Relaxed surfaces of Ca2ZrPbO6 (P21/c)

Miller indices refer to the conventional cell with roughly a = 8.1 Å, b = 5.6 Å, c = 5.8 Å, beta = 90.1°. A slab's termination, or an adsorbate's site, needn't be the most stable one. Unless it was free, the lattice is the bulk crystal's, which may come from another functional.

A (100) slab (8 Ca, 24 O, 4 Pb and 4 Zr atoms), relaxed in r2SCAN with the first 16 atoms held:
40
Lattice="5.6063 0 0 0 5.8256 0 0 0 29.7619" pbc="T T F"
O 1.114 1.151 11.695
O 1.689 4.064 11.695
Zr 0 2.89 12.142
Zr 2.803 5.802 12.142
O 3.917 1.715 12.589
O 4.492 4.628 12.589
Ca 5.516 0.301 14.121
O 0.643 2.608 14.127
Ca 2.894 3.214 14.121
O 2.16 5.52 14.127
O 3.868 1.744 15.635
O 4.542 4.657 15.635
Pb 0 2.878 16.205
Pb 2.803 5.791 16.205
O 1.065 1.099 16.774
O 1.739 4.012 16.774
O 3.677 1.903 7.656
O 4.732 4.816 7.656
Pb 5.5 2.874 8.107
Pb 2.909 5.787 8.107
O 1.158 1.24 8.636
O 1.646 4.153 8.636
Ca 2.689 2.574 10.11
Ca 0.114 5.487 10.11
O 3.452 0.255 10.164
O 4.957 3.168 10.164
O 3.443 0.231 18.276
Ca 2.719 2.531 18.26
O 4.966 3.143 18.276
Ca 0.084 5.443 18.26
O 1.054 1.029 19.884
O 1.749 3.942 19.884
Zr 5.583 2.873 20.306
Zr 2.826 5.786 20.306
O 3.872 1.708 20.744
O 4.537 4.621 20.744
Ca 0.142 0.316 22.031
Ca 2.661 3.229 22.031
O 0.561 2.547 22.218
O 2.242 5.459 22.218

A (010) slab (8 Ca, 24 O, 4 Pb and 4 Zr atoms), relaxed in r2SCAN:
40
Lattice="5.8256 0 0 -0.0232 8.1253 0 0 0 25.6574" pbc="T T F"
O 4.913 0.113 7.818
O 4.92 4.036 7.763
O 2.572 6.225 7.903
Ca 0.237 6.191 8.265
Ca 0.166 2.042 8.496
Pb 3.073 4.149 8.605
O 2.53 1.957 8.652
Zr 3.138 8.059 8.653
O 1.195 4.498 9.612
O 1.182 7.73 9.783
O 3.937 7.692 10.431
O 3.831 4.403 10.586
O 5.462 1.969 10.711
Pb 5.77 4.044 11.387
Ca 2.517 6.134 11.388
Zr -0.008 8.12 11.381
Ca 3.196 1.994 11.553
O 0.213 6.108 12.024
O 1.644 3.418 12.517
O 1.667 0.461 12.563
O 4.58 0.461 13.094
O 4.557 3.418 13.14
O 3.126 6.108 13.634
Ca 0.283 1.994 14.105
Pb 2.857 4.044 14.271
Ca 5.43 6.134 14.27
Zr 2.905 8.12 14.277
O 2.549 1.969 14.947
O 0.918 4.403 15.071
O 1.024 7.692 15.226
O 4.095 7.73 15.875
O 4.108 4.498 16.046
O 5.442 1.957 17.005
Zr 0.225 8.059 17.005
Pb 0.16 4.149 17.052
Ca 3.079 2.042 17.162
Ca 3.15 6.191 17.392
O 2 0.113 17.84
O 5.485 6.225 17.754
O 2.007 4.036 17.895

A (100) slab (16 Ca, 48 O, 8 Pb and 8 Zr atoms), relaxed in r2SCAN with the first 40 atoms held:
80
Lattice="5.8256 0 0 0 11.2126 0 0 0 31.2705" pbc="T T F"
O 4.064 3.917 11.695
O 1.151 4.492 11.695
O 4.064 9.523 11.695
O 1.151 10.099 11.695
Zr 2.89 0 12.142
Zr 5.802 2.803 12.142
Zr 2.89 5.606 12.142
Zr 5.802 8.409 12.142
O 4.628 1.114 12.589
O 1.715 1.689 12.589
O 4.628 6.72 12.589
O 1.715 7.295 12.589
Ca 0.301 0.09 14.121
Ca 3.214 2.713 14.121
O 5.52 3.447 14.127
O 2.608 4.963 14.127
Ca 0.301 5.697 14.121
Ca 3.214 8.319 14.121
O 5.52 9.053 14.127
O 2.608 10.569 14.127
O 4.657 1.065 15.635
O 1.744 1.739 15.635
O 4.657 6.671 15.635
O 1.744 7.345 15.635
Pb 2.878 0 16.205
Pb 5.791 2.803 16.205
Pb 2.878 5.606 16.205
Pb 5.791 8.409 16.205
O 4.012 3.868 16.774
O 1.099 4.542 16.774
O 4.012 9.474 16.774
O 1.099 10.148 16.774
O 3.148 0.643 18.282
O 0.235 2.16 18.282
Ca 2.542 2.894 18.288
Ca 5.455 5.516 18.288
O 3.148 6.25 18.282
O 0.235 7.766 18.282
Ca 2.542 8.5 18.288
Ca 5.455 11.122 18.288
O 4.828 6.456 7.696
O 1.916 7.559 7.696
Pb 5.732 2.845 7.972
Pb 2.819 11.17 7.972
Pb 2.854 5.732 8.167
Pb 5.767 8.284 8.167
O 4.007 3.948 8.659
O 1.248 4.432 8.673
O 4.161 9.583 8.673
O 1.095 10.068 8.659
O 3.14 0.637 10.107
O 0.227 2.166 10.107
Ca 5.472 5.473 10.117
Ca 2.559 8.543 10.117
Ca 2.56 2.92 10.21
O 3.177 6.3 10.201
O 0.264 7.716 10.201
Ca 5.473 11.096 10.21
O 4.054 3.919 19.792
O 1.142 10.097 19.792
O 1.037 4.523 19.917
O 3.95 9.493 19.917
Zr 2.836 0.058 20.219
Zr 5.749 2.745 20.219
Zr 2.914 5.567 20.377
Zr 0.001 8.448 20.377
O 4.608 1.078 20.715
O 1.695 1.725 20.715
O 4.601 6.727 20.86
O 1.688 7.289 20.86
Ca 0.372 5.484 22.048
Ca 3.284 8.531 22.048
O 2.554 4.906 22.22
O 5.467 9.109 22.22
O 5.433 3.35 22.269
O 2.52 10.666 22.269
Ca 0.26 0.164 22.412
Ca 3.173 2.639 22.412
O 2.38 0.535 23.268
O 5.292 2.268 23.268

A (211) slab (16 Ca, 48 O, 8 Pb and 8 Zr atoms), relaxed in r2SCAN:
80
Lattice="8.085 0 0 -0.3268 11.4696 0 0 0 26.1469" pbc="T T F"
O 1.133 11.414 7.546
O 5.86 3.405 7.768
O 1.804 5.205 7.994
O 6.088 9.028 7.956
O 4.036 6.897 8.225
Ca 4.018 4.516 8.523
Ca 7.846 4.517 8.725
Ca -0.031 9.917 8.744
O 4.166 0.814 8.847
Pb 2.046 1.405 8.778
Zr 2.062 6.934 8.847
Pb 6.119 1.693 8.854
Zr 5.897 7.38 8.942
Ca 4.207 10.038 8.882
O 0.109 2.284 9.123
O -0.084 7.06 9.087
O 2.152 9.044 9.49
O 6.367 11.263 9.75
O 5.755 5.396 9.89
O 2.771 3.112 9.992
O 5.204 8.391 10.515
O 2.398 6.166 10.638
O 1.766 0.423 10.686
O 5.867 2.507 10.836
O 0.087 4.416 11.109
O -0.145 9.259 11.302
Ca 3.872 1.533 11.511
Ca -0.022 1.707 11.485
Pb 1.884 10.001 11.515
Ca 0.267 6.962 11.645
Pb 6.018 10.114 11.609
O 3.957 10.718 11.645
Zr 2.117 4.294 11.651
Zr 6.128 4.401 11.657
Ca 4.177 6.974 12.014
O 4.102 4.484 12.276
O 1.778 2.583 12.718
O 6.388 6.25 12.656
O 2.368 8.266 12.661
O 6.93 0.263 12.905
O 1.432 5.57 13.241
O 6.584 3.25 13.429
O 5.666 9.037 13.486
O 1.647 11.052 13.491
O 4.259 1.349 13.871
Ca 3.858 10.328 14.133
Zr 2.234 1.432 14.49
Zr 6.245 1.538 14.496
O 4.078 6.584 14.502
Pb 2.017 7.188 14.538
Ca 7.768 10.34 14.502
Ca 4.489 4.299 14.635
Pb 6.151 7.301 14.632
Ca 0.299 4.126 14.661
O 0.094 8.043 14.845
O 0.19 1.417 15.037
O 2.494 3.326 15.31
O 6.595 5.41 15.461
O 5.637 11.137 15.509
O 2.831 8.912 15.632
O 5.591 2.721 16.155
O 2.607 0.436 16.257
O 1.668 6.04 16.397
O 5.883 8.258 16.657
O 0.167 3.549 17.023
O 0.034 10.242 17.06
Zr 2.138 9.922 17.205
Pb 2.243 4.139 17.293
O 4.195 5.018 17.3
Ca 3.828 7.264 17.265
Zr 5.973 10.368 17.3
Ca 0.516 1.315 17.422
Pb 6.315 4.428 17.369
Ca -0.02 7.385 17.402
Ca 4.344 1.316 17.624
O 3.998 10.405 17.922
O 6.558 0.628 18.153
O 1.947 8.274 18.191
O 2.502 2.428 18.379
O 6.902 5.889 18.601

A (001) slab (8 Ca, 24 O, 4 Pb and 4 Zr atoms), relaxed in r2SCAN:
40
Lattice="5.6063 0 0 0 8.1253 0 0 0 26.1045" pbc="T T F"
O 3.753 4.152 7.677
O 3.752 7.914 7.896
O 0.627 6.154 8.329
Ca 2.963 1.946 8.451
Pb 5.516 4.127 8.675
Ca 2.811 5.998 8.772
Zr 5.45 7.987 8.83
O 5.215 1.939 8.86
O 1.726 3.617 9.649
O 1.715 0.484 9.864
O 4.586 4.614 10.544
O 4.609 7.706 10.596
Ca 0.118 1.98 11.237
O 2.143 6.144 11.272
Pb 2.79 4.105 11.555
Zr 2.746 8.116 11.557
O 3.427 2.024 11.753
Ca 5.517 6.121 12.038
O 1.064 3.544 12.697
O 1.131 0.463 12.768
O 3.934 7.704 13.337
O 3.868 4.623 13.407
Ca 2.714 2.046 14.066
O 0.624 6.143 14.352
Zr 5.55 0.051 14.548
Pb 5.593 4.062 14.55
O 4.946 2.023 14.832
Ca 2.921 6.187 14.867
O 1.805 0.461 15.508
O 1.783 3.553 15.561
O 4.519 7.683 16.24
O 4.529 4.55 16.455
O 2.412 6.227 17.245
Zr 2.646 0.18 17.275
Ca 0.008 2.169 17.333
Pb 2.713 4.04 17.429
Ca 0.16 6.221 17.654
O 3.43 2.013 17.775
O 0.949 0.253 18.208
O 0.95 4.015 18.427
